Relaxed surfaces of BaCu2Se2 (Pnma)

Miller indices refer to the conventional cell with roughly a = 9.6 Å, b = 4.2 Å, c = 10.7 Å. A slab's termination, or an adsorbate's site, needn't be the most stable one. Unless it was free, the lattice is the bulk crystal's, which may come from another functional.

A (103) slab (16 Ba, 32 Cu and 32 Se atoms), relaxed in r2SCAN+rVV10:
80
Lattice="4.1759 0 0 0 30.4321 0 0 0 28.8577" pbc="T T F"
Se 1.044 16.927 7.196
Cu 3.132 17.735 7.929
Se 1.044 2.634 8.372
Cu 3.132 28.588 8.537
Cu 1.044 15.106 8.603
Ba 1.044 6.665 8.673
Cu 1.044 18.853 8.688
Cu 3.132 3.625 8.829
Ba 1.044 11.707 8.771
Se 3.132 9.089 9.297
Se 3.132 19.859 9.33
Cu 3.132 22.229 9.321
Se 1.044 28.58 9.334
Se 3.132 14.088 9.367
Se 1.044 23.357 9.44
Ba 3.132 25.651 10.177
Ba 3.132 0.882 10.353
Se 3.132 5.296 10.517
Cu 1.044 3.798 10.595
Cu 1.044 9.184 10.932
Cu 3.132 7.673 11.363
Cu 3.132 12.775 11.417
Se 1.044 11.483 11.768
Ba 1.044 15.613 11.763
Ba 1.044 20.397 11.792
Cu 1.044 23.682 11.838
Cu 1.044 28.53 11.793
Se 1.044 2.369 12.64
Se 1.044 26.154 12.595
Se 1.044 7.544 12.783
Se 3.132 17.933 12.773
Se 3.132 29.386 12.825
Se 3.132 22.835 12.851
Ba 3.132 4.946 13.613
Se 3.132 13.993 13.647
Cu 3.132 26.834 13.596
Cu 3.132 1.346 13.717
Ba 3.132 10.104 13.783
Cu 1.044 12.918 14.168
Cu 1.044 17.897 14.254
Cu 3.132 16.324 14.603
Cu 3.132 21.303 14.69
Cu 1.044 2.443 15.14
Ba 1.044 24.117 15.075
Se 1.044 20.228 15.211
Ba 1.044 29.275 15.244
Cu 1.044 7.386 15.262
Se 1.044 4.835 16.033
Se 1.044 11.386 16.006
Se 1.044 16.287 16.085
Se 3.132 26.677 16.075
Se 3.132 1.419 16.218
Se 3.132 8.067 16.263
Cu 3.132 10.539 17.019
Cu 3.132 5.691 17.064
Ba 3.132 13.824 17.066
Ba 3.132 18.608 17.094
Se 3.132 22.738 17.09
Cu 1.044 21.446 17.441
Cu 1.044 26.548 17.495
Cu 3.132 25.037 17.925
Se 1.044 28.925 18.341
Cu 3.132 30.423 18.263
Ba 1.044 2.906 18.505
Ba 1.044 8.57 18.681
Se 3.132 10.864 19.418
Se 3.132 5.641 19.524
Cu 1.044 11.992 19.537
Se 1.044 14.361 19.527
Se 1.044 20.133 19.49
Se 1.044 25.132 19.561
Cu 1.044 0.164 20.029
Ba 3.132 22.514 20.086
Cu 3.132 15.368 20.169
Ba 3.132 27.556 20.185
Cu 1.044 5.633 20.321
Cu 3.132 19.115 20.255
Se 3.132 1.154 20.485
Cu 1.044 16.486 20.928
Se 3.132 17.294 21.662

A (001) slab (8 Ba, 16 Cu and 16 Se atoms), relaxed in r2SCAN+rVV10:
40
Lattice="4.1759 0 0 0 9.4916 0 0 0 35.7039" pbc="T T F"
Se 1.044 9.447 7.966
Ba 3.132 2.321 8.154
Cu 3.132 8.499 8.603
Se 3.132 6.161 8.993
Cu 1.044 5.148 9.145
Cu 1.044 0.619 10.293
Se 1.044 3.129 10.354
Cu 3.132 4.351 10.945
Se 3.132 0.184 11.615
Ba 1.044 7.134 11.639
Ba 1.044 2.268 13.343
Se 3.132 5.007 13.303
Cu 3.132 9.028 13.947
Cu 1.044 5.547 14.656
Se 1.044 8.042 14.737
Se 3.132 1.546 15.641
Cu 3.132 4.054 15.612
Cu 1.044 0.569 16.418
Se 1.044 4.592 16.941
Ba 3.132 7.269 17.042
Ba 3.132 2.523 18.662
Se 1.044 9.338 18.763
Cu 1.044 5.315 19.286
Se 3.132 6.292 20.063
Cu 3.132 8.8 20.092
Cu 1.044 0.801 21.048
Se 1.044 3.296 20.967
Cu 3.132 4.283 21.757
Se 3.132 0.262 22.401
Ba 1.044 7.014 22.361
Ba 1.044 2.388 24.065
Se 3.132 4.929 24.089
Cu 3.132 9.097 24.759
Cu 1.044 5.365 25.411
Se 1.044 7.875 25.35
Cu 1.044 0.403 26.559
Se 3.132 1.415 26.711
Cu 3.132 3.754 27.101
Ba 3.132 7.067 27.55
Se 1.044 4.701 27.738
